Relaxed structures from a DFT study of the N-terminated rock-salt TiN(111) / fcc Ir(111) junction

They can include metastable forms and reference structures, such as a clean host or a free molecule. Learned potentials proposed many of the starting structures, and made any amorphous part.

The stack (Ir77N65Ti52), relaxed in r2SCAN under constraints:
194
Lattice="10.8326 0 0 -5.4163 9.3813 0 0 0 34" pbc="T T F"
N 0 0 6.5
N 7.916 0.722 6.5
N 5 1.443 6.5
N 2.083 2.165 6.5
N -0.833 2.887 6.5
N 7.083 3.608 6.5
N 4.166 4.33 6.5
N 1.25 5.051 6.5
N -1.667 5.773 6.5
N 6.25 6.495 6.5
N 3.333 7.216 6.5
N 0.417 7.938 6.5
N -2.5 8.66 6.5
Ti 1.667 0.481 7.719
Ti 9.583 1.203 7.719
Ti 6.666 1.924 7.719
Ti 3.75 2.646 7.719
Ti 0.833 3.368 7.719
Ti -2.083 4.089 7.719
Ti 5.833 4.811 7.719
Ti 2.916 5.533 7.719
Ti 0 6.254 7.719
Ti -2.916 6.976 7.719
Ti 5 7.697 7.719
Ti 2.083 8.419 7.719
Ti -0.833 9.141 7.719
N 6.25 0.241 8.937
N 3.333 0.962 8.937
N 0.417 1.684 8.937
N 8.333 2.405 8.937
N 5.416 3.127 8.937
N 2.5 3.849 8.937
N -0.417 4.57 8.937
N 7.5 5.292 8.937
N 4.583 6.014 8.937
N 1.667 6.735 8.937
N -1.25 7.457 8.937
N -4.166 8.179 8.937
N 3.75 8.9 8.937
Ti 0 0 10.156
Ti 7.916 0.722 10.156
Ti 5 1.443 10.156
Ti 2.083 2.165 10.156
Ti -0.833 2.887 10.156
Ti 7.083 3.608 10.156
Ti 4.166 4.33 10.156
Ti 1.25 5.051 10.156
Ti -1.667 5.773 10.156
Ti 6.25 6.495 10.156
Ti 3.333 7.216 10.156
Ti 0.417 7.938 10.156
Ti -2.5 8.66 10.156
N 1.663 0.483 11.37
N 9.583 1.205 11.372
N 6.667 1.922 11.371
N 3.75 2.643 11.371
N 0.836 3.369 11.371
N -2.08 4.091 11.37
N 5.832 4.808 11.37
N 2.917 5.531 11.372
N 0.002 6.256 11.371
N -2.919 6.978 11.37
N 4.997 7.698 11.371
N 2.083 8.419 11.375
N -0.835 9.141 11.371
Ti 6.238 0.239 12.59
Ti 3.324 0.954 12.589
Ti 0.412 1.695 12.589
Ti 8.329 2.403 12.586
Ti 5.415 3.117 12.581
Ti 2.511 3.847 12.589
Ti -0.407 4.575 12.581
Ti 7.499 5.293 12.574
Ti 4.582 6.018 12.586
Ti 1.674 6.727 12.591
Ti -1.247 7.456 12.586
Ti -4.175 8.185 12.581
Ti 3.753 8.911 12.59
N 10.821 0.015 13.797
N 7.918 0.726 13.792
N 4.993 1.427 13.797
N 2.084 2.165 13.796
N -0.821 2.895 13.791
N 7.088 3.6 13.775
N 4.167 4.316 13.792
N 1.268 5.054 13.797
N -1.661 5.782 13.775
N 6.239 6.495 13.775
N 3.335 7.213 13.792
N 0.412 7.938 13.792
N -2.512 8.667 13.791
Ti 1.615 0.507 15.138
Ti 3.753 2.59 15.138
Ti 0.881 3.401 15.138
Ti -2.047 4.119 15.106
Ti 5.839 4.767 15.107
Ti -2.959 6.994 15.107
Ti 2.083 8.421 15.128
Ti 9.614 1.243 15.186
Ti 6.702 1.912 15.154
Ti 2.936 5.488 15.186
Ti -0.006 6.294 15.154
Ti 4.97 7.675 15.152
Ti -0.883 9.149 15.185
N 7.5 5.293 15.992
N 6.242 0.228 16.065
N 3.266 0.931 16.138
N 0.423 1.758 16.138
N 8.368 2.445 16.073
N 5.447 3.076 16.059
N 2.561 3.808 16.138
N -0.388 4.624 16.058
N 4.599 5.966 16.074
N 1.683 6.737 16.064
N -1.301 7.469 16.073
N -4.226 8.178 16.059
N 3.742 8.915 16.065
Ir 6.317 0.074 18.019
Ir 2.425 0.64 17.957
Ir 0.592 2.633 17.957
Ir 8.732 2.849 17.991
Ir 5.956 2.953 17.994
Ir 3.236 3.224 17.956
Ir -0.533 5.125 17.994
Ir 7.501 5.294 17.984
Ir 4.769 5.447 17.991
Ir 1.775 6.883 18.019
Ir -1.83 7.582 17.991
Ir 6.247 7.8 17.994
Ir 3.567 8.927 18.018
Ir -0.631 3.652 20.137
Ir 7.467 3.716 20.137
Ir 4.73 3.775 20.138
Ir -1.949 6.054 20.138
Ir 6.15 6.11 20.137
Ir 2.083 8.42 20.137
Ir -3.263 8.451 20.138
Ir 0.762 1.347 20.163
Ir 8.872 1.336 20.157
Ir 3.455 1.431 20.162
Ir 6.122 1.421 20.175
Ir 2.037 3.723 20.163
Ir 0.71 6.035 20.175
Ir 3.386 6.082 20.157
Ir 4.835 8.424 20.175
Ir -0.593 8.461 20.157
Ir -0.631 2.156 22.378
Ir 2.083 2.165 22.392
Ir 4.79 2.171 22.392
Ir 7.495 2.166 22.374
Ir -1.984 4.506 22.378
Ir 0.725 4.508 22.391
Ir 3.432 4.522 22.38
Ir 6.144 4.518 22.379
Ir -3.326 6.854 22.378
Ir -0.623 6.852 22.375
Ir 2.078 6.852 22.39
Ir 4.795 6.86 22.374
Ir -4.682 9.198 22.39
Ir -1.968 9.201 22.381
Ir 0.728 9.208 22.391
Ir 3.443 9.199 22.39
Ir 2.084 0.603 24.588
Ir 4.792 0.603 24.588
Ir 7.5 0.603 24.588
Ir 10.208 0.603 24.588
Ir 0.73 2.949 24.588
Ir 3.438 2.949 24.588
Ir 6.146 2.949 24.588
Ir 8.854 2.949 24.588
Ir -0.624 5.294 24.588
Ir 2.084 5.294 24.588
Ir 4.792 5.294 24.588
Ir 7.5 5.294 24.588
Ir -1.978 7.639 24.588
Ir 0.73 7.639 24.588
Ir 3.438 7.639 24.588
Ir 6.146 7.639 24.588
Ir 0.73 1.385 26.812
Ir 3.438 1.385 26.812
Ir 6.146 1.385 26.812
Ir 8.854 1.385 26.812
Ir -0.624 3.73 26.812
Ir 2.084 3.73 26.812
Ir 4.792 3.73 26.812
Ir 7.5 3.73 26.812
Ir -1.978 6.076 26.812
Ir 0.73 6.076 26.812
Ir 3.438 6.076 26.812
Ir 6.146 6.076 26.812
Ir -3.332 8.421 26.812
Ir -0.624 8.421 26.812
Ir 2.084 8.421 26.812
Ir 4.792 8.421 26.812

The stack (Ir78N65Ti52), relaxed in r2SCAN under constraints:
195
Lattice="10.8326 0 0 -5.4163 9.3813 0 0 0 34" pbc="T T F"
N 0 0 6.5
N 7.916 0.722 6.5
N 5 1.443 6.5
N 2.083 2.165 6.5
N -0.833 2.887 6.5
N 7.083 3.608 6.5
N 4.166 4.33 6.5
N 1.25 5.051 6.5
N -1.667 5.773 6.5
N 6.25 6.495 6.5
N 3.333 7.216 6.5
N 0.417 7.938 6.5
N -2.5 8.66 6.5
Ti 1.667 0.481 7.719
Ti 9.583 1.203 7.719
Ti 6.666 1.924 7.719
Ti 3.75 2.646 7.719
Ti 0.833 3.368 7.719
Ti -2.083 4.089 7.719
Ti 5.833 4.811 7.719
Ti 2.916 5.533 7.719
Ti 0 6.254 7.719
Ti -2.916 6.976 7.719
Ti 5 7.697 7.719
Ti 2.083 8.419 7.719
Ti -0.833 9.141 7.719
N 6.25 0.241 8.937
N 3.333 0.962 8.937
N 0.417 1.684 8.937
N 8.333 2.405 8.937
N 5.416 3.127 8.937
N 2.5 3.849 8.937
N -0.417 4.57 8.937
N 7.5 5.292 8.937
N 4.583 6.014 8.937
N 1.667 6.735 8.937
N -1.25 7.457 8.937
N -4.166 8.179 8.937
N 3.75 8.9 8.937
Ti 0 0 10.156
Ti 7.916 0.722 10.156
Ti 5 1.443 10.156
Ti 2.083 2.165 10.156
Ti -0.833 2.887 10.156
Ti 7.083 3.608 10.156
Ti 4.166 4.33 10.156
Ti 1.25 5.051 10.156
Ti -1.667 5.773 10.156
Ti 6.25 6.495 10.156
Ti 3.333 7.216 10.156
Ti 0.417 7.938 10.156
Ti -2.5 8.66 10.156
N 1.665 0.483 11.369
N 9.578 1.202 11.37
N 6.668 1.92 11.375
N 3.753 2.643 11.37
N 0.833 3.368 11.367
N -2.081 4.09 11.369
N 5.836 4.807 11.369
N 2.915 5.53 11.369
N 0.002 6.259 11.37
N -2.914 6.98 11.369
N 4.994 7.697 11.369
N 2.079 8.42 11.375
N -0.831 9.144 11.375
Ti 6.249 0.241 12.613
Ti 3.325 0.959 12.594
Ti 0.402 1.688 12.579
Ti 8.332 2.414 12.594
Ti 5.417 3.115 12.587
Ti 2.503 3.835 12.58
Ti -0.407 4.582 12.58
Ti 7.507 5.297 12.573
Ti 4.583 6.005 12.573
Ti 1.672 6.731 12.595
Ti -1.24 7.464 12.587
Ti -4.175 8.183 12.573
Ti 3.739 8.906 12.587
N 10.815 0.004 13.777
N 7.911 0.725 13.812
N 4.999 1.438 13.812
N 2.075 2.16 13.794
N -0.834 2.897 13.795
N 7.097 3.605 13.786
N 4.171 4.313 13.777
N 1.259 5.047 13.795
N -1.654 5.787 13.777
N 6.249 6.495 13.756
N 3.323 7.206 13.786
N 0.422 7.941 13.812
N -2.504 8.674 13.785
Ti 1.628 0.502 15.121
Ti 9.552 1.19 15.149
Ti 3.776 2.627 15.149
Ti 0.834 3.368 15.106
Ti -2.045 4.114 15.122
Ti 5.875 4.798 15.099
Ti 2.918 5.489 15.123
Ti 0.005 6.288 15.149
Ti -2.925 7.02 15.099
Ti 4.967 7.67 15.1
Ti 6.716 1.934 15.199
Ti 2.066 8.373 15.198
Ti -0.865 9.181 15.198
N 7.525 5.336 16
N 4.607 5.971 16
N -4.215 8.18 16.001
N 6.25 0.242 16.129
N 3.269 0.974 16.12
N 0.354 1.696 16.098
N 8.375 2.456 16.121
N 5.462 3.132 16.081
N 2.52 3.788 16.099
N -0.375 4.619 16.099
N 1.689 6.675 16.121
N -1.277 7.496 16.081
N 3.73 8.86 16.082
Ir -0.299 1.067 17.946
Ir 3.396 3.538 17.946
Ir -0.592 5.504 17.948
Ir 2.455 0.995 17.981
Ir 8.801 3.152 17.982
Ir 6.073 3.308 17.997
Ir 7.565 5.61 17.98
Ir 4.827 5.801 17.98
Ir 2.081 5.96 17.982
Ir -1.729 7.937 17.997
Ir -4.472 8.076 17.98
Ir 3.581 8.244 17.998
Ir 6.243 0.236 18.064
Ir 0.834 3.37 18.097
Ir 0.893 1.799 20.186
Ir 3.564 1.834 20.172
Ir 6.238 1.78 20.165
Ir 8.971 1.772 20.173
Ir -0.556 4.104 20.187
Ir 7.571 4.096 20.157
Ir 2.166 4.205 20.186
Ir 4.856 4.167 20.163
Ir -1.867 6.452 20.162
Ir 0.798 6.499 20.173
Ir 6.25 6.496 20.154
Ir 3.511 6.552 20.156
Ir -3.165 8.839 20.157
Ir -0.495 8.842 20.167
Ir 2.173 8.864 20.164
Ir 4.931 8.869 20.163
Ir 0.843 0.24 22.396
Ir 3.551 0.247 22.391
Ir 6.25 0.241 22.418
Ir 8.961 0.24 22.392
Ir -0.522 2.58 22.404
Ir 2.193 2.59 22.405
Ir 4.895 2.591 22.392
Ir 7.603 2.576 22.391
Ir -1.881 4.925 22.396
Ir 0.829 4.937 22.405
Ir 3.538 4.942 22.397
Ir 6.248 4.934 22.396
Ir -3.229 7.276 22.396
Ir -0.523 7.276 22.392
Ir 2.179 7.285 22.391
Ir 4.898 7.279 22.396
Ir -0.52 1.024 24.603
Ir 2.188 1.024 24.603
Ir 4.896 1.024 24.603
Ir 7.604 1.024 24.603
Ir -1.874 3.37 24.603
Ir 0.834 3.37 24.603
Ir 3.542 3.37 24.603
Ir 6.25 3.37 24.603
Ir -3.228 5.715 24.603
Ir -0.52 5.715 24.603
Ir 2.188 5.715 24.603
Ir 4.896 5.715 24.603
Ir -4.582 8.06 24.603
Ir -1.874 8.06 24.603
Ir 0.834 8.06 24.603
Ir 3.542 8.06 24.603
Ir 0.834 1.806 26.828
Ir 3.542 1.806 26.828
Ir 6.25 1.806 26.828
Ir 8.958 1.806 26.828
Ir -0.52 4.152 26.828
Ir 2.188 4.152 26.828
Ir 4.896 4.152 26.828
Ir 7.604 4.152 26.828
Ir -1.874 6.497 26.828
Ir 0.834 6.497 26.828
Ir 3.542 6.497 26.828
Ir 6.25 6.497 26.828
Ir -3.228 8.842 26.828
Ir -0.52 8.842 26.828
Ir 2.188 8.842 26.828
Ir 4.896 8.842 26.828

The stack (Ir76N65Ti52), relaxed in r2SCAN under constraints:
193
Lattice="10.8326 0 0 -5.4163 9.3813 0 0 0 34" pbc="T T F"
N 0 0 6.5
N 7.916 0.722 6.5
N 5 1.443 6.5
N 2.083 2.165 6.5
N -0.833 2.887 6.5
N 7.083 3.608 6.5
N 4.166 4.33 6.5
N 1.25 5.051 6.5
N -1.667 5.773 6.5
N 6.25 6.495 6.5
N 3.333 7.216 6.5
N 0.417 7.938 6.5
N -2.5 8.66 6.5
Ti 1.667 0.481 7.719
Ti 9.583 1.203 7.719
Ti 6.666 1.924 7.719
Ti 3.75 2.646 7.719
Ti 0.833 3.368 7.719
Ti -2.083 4.089 7.719
Ti 5.833 4.811 7.719
Ti 2.916 5.533 7.719
Ti 0 6.254 7.719
Ti -2.916 6.976 7.719
Ti 5 7.697 7.719
Ti 2.083 8.419 7.719
Ti -0.833 9.141 7.719
N 6.25 0.241 8.937
N 3.333 0.962 8.937
N 0.417 1.684 8.937
N 8.333 2.405 8.937
N 5.416 3.127 8.937
N 2.5 3.849 8.937
N -0.417 4.57 8.937
N 7.5 5.292 8.937
N 4.583 6.014 8.937
N 1.667 6.735 8.937
N -1.25 7.457 8.937
N -4.166 8.179 8.937
N 3.75 8.9 8.937
Ti 0 0 10.156
Ti 7.916 0.722 10.156
Ti 5 1.443 10.156
Ti 2.083 2.165 10.156
Ti -0.833 2.887 10.156
Ti 7.083 3.608 10.156
Ti 4.166 4.33 10.156
Ti 1.25 5.051 10.156
Ti -1.667 5.773 10.156
Ti 6.25 6.495 10.156
Ti 3.333 7.216 10.156
Ti 0.417 7.938 10.156
Ti -2.5 8.66 10.156
N 1.666 0.481 11.368
N 9.588 1.202 11.368
N 6.671 1.919 11.365
N 3.746 2.642 11.368
N 0.835 3.372 11.37
N -2.081 4.096 11.365
N 5.826 4.81 11.365
N 2.91 5.531 11.373
N 0.002 6.26 11.373
N -2.918 6.981 11.368
N 4.995 7.698 11.37
N 2.087 8.415 11.373
N -0.831 9.137 11.37
Ti 6.255 0.227 12.581
Ti 3.339 0.946 12.582
Ti 0.427 1.698 12.583
Ti 8.345 2.413 12.563
Ti 5.416 3.113 12.563
Ti 2.506 3.84 12.596
Ti -0.408 4.583 12.581
Ti 7.487 5.3 12.563
Ti 4.568 6.016 12.581
Ti 1.666 6.736 12.602
Ti -1.262 7.456 12.596
Ti -4.184 8.181 12.583
Ti 3.753 8.911 12.597
N 7.083 3.609 13.745
N -0.001 0.01 13.802
N 7.932 0.721 13.77
N 5.002 1.426 13.777
N 2.092 2.161 13.802
N -0.819 2.898 13.777
N 4.158 4.316 13.77
N 1.255 5.046 13.804
N -1.675 5.788 13.77
N 6.233 6.502 13.777
N 3.336 7.223 13.804
N 0.41 7.937 13.804
N -2.508 8.654 13.802
Ti 1.667 0.482 15.098
Ti 9.623 1.211 15.136
Ti 6.707 1.907 15.077
Ti 3.736 2.609 15.134
Ti -2.087 4.135 15.077
Ti 5.797 4.785 15.076
Ti -2.942 7.007 15.136
Ti 0.813 3.388 15.165
Ti 2.853 5.516 15.207
Ti 0.017 6.319 15.207
Ti 4.993 7.671 15.165
Ti 2.131 8.374 15.208
Ti -0.806 9.149 15.164
N 8.35 2.447 15.98
N 5.443 3.092 15.98
N 7.455 5.287 15.981
N 6.31 0.243 16.062
N 3.331 0.917 16.118
N 0.458 1.706 16.118
N 2.513 3.803 16.113
N -0.448 4.623 16.063
N 4.555 5.961 16.063
N 1.667 6.736 16.053
N -1.296 7.47 16.113
N -4.205 8.204 16.119
N 3.784 8.934 16.113
Ir 4.093 0.605 17.948
Ir 0.346 2.521 17.95
Ir 2.921 3.082 17.949
Ir 5.978 7.698 17.95
Ir 9.622 0.265 17.951
Ir 6.852 0.513 17.953
Ir 8.409 2.71 17.956
Ir 5.645 2.908 17.956
Ir -0.954 4.955 17.953
Ir 7.198 5.205 17.956
Ir 4.519 5.354 17.953
Ir -2.121 7.476 17.952
Ir -1.043 1.997 20.12
Ir 1.687 2.042 20.118
Ir 7.046 2.046 20.129
Ir 4.337 2.068 20.12
Ir -2.379 4.355 20.129
Ir 0.349 4.369 20.101
Ir 5.749 4.42 20.13
Ir 3.03 4.469 20.107
Ir -0.977 6.685 20.109
Ir -3.709 6.755 20.121
Ir 4.374 6.775 20.101
Ir 2.947 9.047 20.107
Ir -5.112 9.096 20.118
Ir -2.405 9.064 20.117
Ir 0.279 9.057 20.101
Ir 1.667 6.732 20.178
Ir 0.313 1.258 22.345
Ir 3.02 1.265 22.346
Ir 5.72 1.267 22.349
Ir 8.425 1.257 22.347
Ir -1.039 3.596 22.35
Ir 1.671 3.613 22.337
Ir 4.379 3.62 22.348
Ir -2.383 5.942 22.347
Ir 5.74 5.959 22.348
Ir -3.744 8.299 22.346
Ir -1.037 8.291 22.337
Ir 4.369 8.298 22.336
Ir 7.084 3.607 22.374
Ir 0.317 5.945 22.355
Ir 3.029 5.958 22.354
Ir 1.66 8.3 22.354
Ir 1.668 0.479 24.551
Ir 4.376 0.479 24.551
Ir 7.084 0.479 24.551
Ir 9.792 0.479 24.551
Ir 0.313 2.824 24.551
Ir 3.022 2.824 24.551
Ir 5.73 2.824 24.551
Ir 8.438 2.824 24.551
Ir -1.041 5.169 24.551
Ir 1.668 5.169 24.551
Ir 4.376 5.169 24.551
Ir 7.084 5.169 24.551
Ir -2.395 7.515 24.551
Ir 0.313 7.515 24.551
Ir 3.022 7.515 24.551
Ir 5.73 7.515 24.551
Ir -1.041 2.042 26.775
Ir 1.668 2.042 26.775
Ir 4.376 2.042 26.775
Ir 7.084 2.042 26.775
Ir -2.395 4.388 26.775
Ir 0.313 4.388 26.775
Ir 3.022 4.388 26.775
Ir 5.73 4.388 26.775
Ir -3.749 6.733 26.775
Ir -1.041 6.733 26.775
Ir 1.668 6.733 26.775
Ir 4.376 6.733 26.775
Ir -5.103 9.078 26.775
Ir -2.395 9.078 26.775
Ir 0.313 9.078 26.775
Ir 3.022 9.078 26.775

The stack (Ir80N65Ti52), relaxed in r2SCAN under constraints:
197
Lattice="10.8326 0 0 -5.4163 9.3813 0 0 0 34" pbc="T T F"
N 0 0 6.5
N 7.916 0.722 6.5
N 5 1.443 6.5
N 2.083 2.165 6.5
N -0.833 2.887 6.5
N 7.083 3.608 6.5
N 4.166 4.33 6.5
N 1.25 5.051 6.5
N -1.667 5.773 6.5
N 6.25 6.495 6.5
N 3.333 7.216 6.5
N 0.417 7.938 6.5
N -2.5 8.66 6.5
Ti 1.667 0.481 7.719
Ti 9.583 1.203 7.719
Ti 6.666 1.924 7.719
Ti 3.75 2.646 7.719
Ti 0.833 3.368 7.719
Ti -2.083 4.089 7.719
Ti 5.833 4.811 7.719
Ti 2.916 5.533 7.719
Ti 0 6.254 7.719
Ti -2.916 6.976 7.719
Ti 5 7.697 7.719
Ti 2.083 8.419 7.719
Ti -0.833 9.141 7.719
N 6.25 0.241 8.937
N 3.333 0.962 8.937
N 0.417 1.684 8.937
N 8.333 2.405 8.937
N 5.416 3.127 8.937
N 2.5 3.849 8.937
N -0.417 4.57 8.937
N 7.5 5.292 8.937
N 4.583 6.014 8.937
N 1.667 6.735 8.937
N -1.25 7.457 8.937
N -4.166 8.179 8.937
N 3.75 8.9 8.937
Ti 0 0 10.156
Ti 7.916 0.722 10.156
Ti 5 1.443 10.156
Ti 2.083 2.165 10.156
Ti -0.833 2.887 10.156
Ti 7.083 3.608 10.156
Ti 4.166 4.33 10.156
Ti 1.25 5.051 10.156
Ti -1.667 5.773 10.156
Ti 6.25 6.495 10.156
Ti 3.333 7.216 10.156
Ti 0.417 7.938 10.156
Ti -2.5 8.66 10.156
N 1.667 0.476 11.367
N 9.58 1.201 11.368
N 6.67 1.928 11.366
N 3.749 2.645 11.366
N 0.825 3.361 11.37
N -2.088 4.092 11.373
N 5.831 4.822 11.369
N 2.911 5.534 11.367
N 0.001 6.25 11.374
N -2.913 6.98 11.373
N 4.999 7.701 11.369
N 2.086 8.418 11.369
N -0.824 9.137 11.37
Ti 6.271 0.254 12.58
Ti 3.332 0.949 12.567
Ti 0.415 1.656 12.583
Ti 8.346 2.409 12.592
Ti 5.424 3.135 12.564
Ti 2.488 3.854 12.566
Ti -0.426 4.568 12.595
Ti 7.499 5.303 12.595
Ti 4.559 6.029 12.582
Ti 1.659 6.745 12.595
Ti -1.243 7.451 12.597
Ti -4.173 8.168 12.595
Ti 3.75 8.902 12.586
N 7.924 0.722 13.805
N 5.014 1.451 13.759
N 2.082 2.147 13.762
N -0.841 2.869 13.796
N 7.08 3.623 13.783
N 4.152 4.339 13.76
N 1.239 5.043 13.789
N -1.666 5.775 13.828
N 6.237 6.512 13.798
N 3.33 7.224 13.809
N 0.436 7.941 13.796
N -2.49 8.654 13.79
N 5.412 9.375 13.811
Ti 1.715 0.47 15.139
Ti 9.549 1.194 15.124
Ti 6.651 1.977 15.129
Ti 3.75 2.643 15.079
Ti 0.795 3.283 15.108
Ti 5.779 4.885 15.11
Ti 2.883 5.489 15.137
Ti 5.005 7.729 15.117
Ti 2.108 8.396 15.118
Ti -0.739 9.151 15.111
Ti -2.152 4.122 15.174
Ti 0.013 6.181 15.181
Ti -2.861 7.026 15.177
N 3.409 0.968 16.008
N 5.373 3.185 16.005
N 2.472 3.775 16.008
N 6.313 0.302 16.059
N 0.438 1.603 16.069
N 8.304 2.45 16.1
N -0.432 4.452 16.09
N 7.404 5.365 16.083
N 4.501 6.036 16.064
N 1.653 6.695 16.116
N -1.138 7.504 16.085
N -4.133 8.178 16.131
N 3.741 8.908 16.252
Ir 6.424 0.956 17.983
Ir 9.193 1.021 18.044
Ir 3.696 1.054 17.996
Ir 0.994 1.161 17.98
Ir 7.912 3.28 17.961
Ir 5.168 3.351 17.995
Ir 2.443 3.476 17.996
Ir -0.237 3.565 17.982
Ir 6.59 5.625 17.986
Ir 3.885 5.762 17.984
Ir 1.122 5.882 17.964
Ir -3.132 8.085 17.968
Ir -0.459 8.066 17.986
Ir 2.436 8.115 18.039
Ir -1.643 5.747 18.145
Ir 5.117 8.095 18.052
Ir 2.393 0.292 20.196
Ir 5.087 0.277 20.189
Ir 7.821 0.277 20.219
Ir 10.55 0.289 20.224
Ir 3.772 2.625 20.182
Ir 6.482 2.594 20.192
Ir 9.22 2.609 20.186
Ir 1.081 2.657 20.189
Ir 5.147 4.937 20.189
Ir 7.844 4.919 20.228
Ir -0.253 4.999 20.226
Ir 2.442 4.986 20.195
Ir -1.688 7.328 20.226
Ir 1.061 7.348 20.188
Ir 3.783 7.305 20.219
Ir 6.459 7.291 20.194
Ir -0.29 1.845 22.425
Ir 2.42 1.842 22.432
Ir 5.125 1.84 22.432
Ir 7.834 1.836 22.424
Ir -1.644 4.185 22.437
Ir 1.063 4.19 22.43
Ir 3.772 4.185 22.431
Ir 6.484 4.184 22.431
Ir -2.999 6.532 22.436
Ir -0.289 6.531 22.436
Ir 2.421 6.534 22.425
Ir 5.129 6.529 22.425
Ir -4.356 8.879 22.425
Ir -1.646 8.873 22.431
Ir 1.06 8.875 22.424
Ir 3.771 8.877 22.431
Ir 1.064 1.058 24.636
Ir 3.772 1.058 24.636
Ir 6.48 1.058 24.636
Ir 9.188 1.058 24.636
Ir -0.29 3.403 24.636
Ir 2.418 3.403 24.636
Ir 5.126 3.403 24.636
Ir 7.834 3.403 24.636
Ir -1.644 5.749 24.636
Ir 1.064 5.749 24.636
Ir 3.772 5.749 24.636
Ir 6.48 5.749 24.636
Ir -2.998 8.094 24.636
Ir -0.29 8.094 24.636
Ir 2.418 8.094 24.636
Ir 5.126 8.094 24.636
Ir 2.418 0.276 26.861
Ir 5.126 0.276 26.861
Ir 7.834 0.276 26.861
Ir 10.542 0.276 26.861
Ir 1.064 2.622 26.861
Ir 3.772 2.622 26.861
Ir 6.48 2.622 26.861
Ir 9.188 2.622 26.861
Ir -0.29 4.967 26.861
Ir 2.418 4.967 26.861
Ir 5.126 4.967 26.861
Ir 7.834 4.967 26.861
Ir -1.644 7.312 26.861
Ir 1.064 7.312 26.861
Ir 3.772 7.312 26.861
Ir 6.48 7.312 26.861

One of the parted halves (N65Ti52), relaxed in r2SCAN with the first 52 atoms held:
117
Lattice="10.8326 0 0 -5.4163 9.3813 0 0 0 34" pbc="T T F"
N 0 0 6.5
N 7.916 0.722 6.5
N 5 1.443 6.5
N 2.083 2.165 6.5
N -0.833 2.887 6.5
N 7.083 3.608 6.5
N 4.166 4.33 6.5
N 1.25 5.051 6.5
N -1.667 5.773 6.5
N 6.25 6.495 6.5
N 3.333 7.216 6.5
N 0.417 7.938 6.5
N -2.5 8.66 6.5
Ti 1.667 0.481 7.719
Ti 9.583 1.203 7.719
Ti 6.666 1.924 7.719
Ti 3.75 2.646 7.719
Ti 0.833 3.368 7.719
Ti -2.083 4.089 7.719
Ti 5.833 4.811 7.719
Ti 2.916 5.533 7.719
Ti 0 6.254 7.719
Ti -2.916 6.976 7.719
Ti 5 7.697 7.719
Ti 2.083 8.419 7.719
Ti -0.833 9.141 7.719
N 6.25 0.241 8.937
N 3.333 0.962 8.937
N 0.417 1.684 8.937
N 8.333 2.405 8.937
N 5.416 3.127 8.937
N 2.5 3.849 8.937
N -0.417 4.57 8.937
N 7.5 5.292 8.937
N 4.583 6.014 8.937
N 1.667 6.735 8.937
N -1.25 7.457 8.937
N -4.166 8.179 8.937
N 3.75 8.9 8.937
Ti 0 0 10.156
Ti 7.916 0.722 10.156
Ti 5 1.443 10.156
Ti 2.083 2.165 10.156
Ti -0.833 2.887 10.156
Ti 7.083 3.608 10.156
Ti 4.166 4.33 10.156
Ti 1.25 5.051 10.156
Ti -1.667 5.773 10.156
Ti 6.25 6.495 10.156
Ti 3.333 7.216 10.156
Ti 0.417 7.938 10.156
Ti -2.5 8.66 10.156
N 1.667 0.482 11.38
N 9.583 1.203 11.38
N 6.666 1.925 11.38
N 3.75 2.646 11.38
N 0.834 3.368 11.38
N -2.083 4.09 11.38
N 5.833 4.811 11.38
N 2.917 5.532 11.38
N 0 6.254 11.38
N -2.917 6.976 11.38
N 5 7.697 11.38
N 2.083 8.419 11.38
N -0.834 9.141 11.38
Ti 6.25 0.24 12.617
Ti 3.333 0.962 12.622
Ti 0.416 1.684 12.619
Ti 8.333 2.405 12.619
Ti 5.417 3.127 12.622
Ti 2.499 3.85 12.62
Ti -0.417 4.57 12.619
Ti 7.5 5.293 12.62
Ti 4.582 6.015 12.62
Ti 1.666 6.736 12.619
Ti -1.249 7.458 12.619
Ti -4.167 8.179 12.619
Ti 3.749 8.901 12.618
N 0.001 0 13.739
N 7.917 0.722 13.74
N 5 1.444 13.739
N 2.084 2.165 13.74
N -0.833 2.887 13.74
N 7.083 3.608 13.74
N 4.167 4.33 13.739
N 1.251 5.051 13.74
N -1.666 5.773 13.739
N 6.251 6.495 13.74
N 3.334 7.216 13.739
N 0.417 7.938 13.74
N -2.499 8.66 13.74
Ti 1.668 0.481 15.282
Ti 9.584 1.203 15.282
Ti 6.668 1.924 15.281
Ti 3.751 2.646 15.283
Ti 0.834 3.368 15.282
Ti -2.082 4.089 15.282
Ti 5.834 4.811 15.282
Ti 2.918 5.533 15.282
Ti 0.001 6.254 15.282
Ti -2.915 6.976 15.282
Ti 5.001 7.697 15.282
Ti 2.084 8.419 15.281
Ti -0.832 9.141 15.282
N 6.251 0.241 16.029
N 3.334 0.962 16.03
N 0.418 1.684 16.029
N 8.334 2.406 16.029
N 5.418 3.127 16.029
N 2.501 3.849 16.029
N -0.415 4.571 16.029
N 7.501 5.292 16.029
N 4.584 6.014 16.029
N 1.668 6.735 16.029
N -1.249 7.457 16.029
N -4.165 8.178 16.029
N 3.751 8.9 16.029
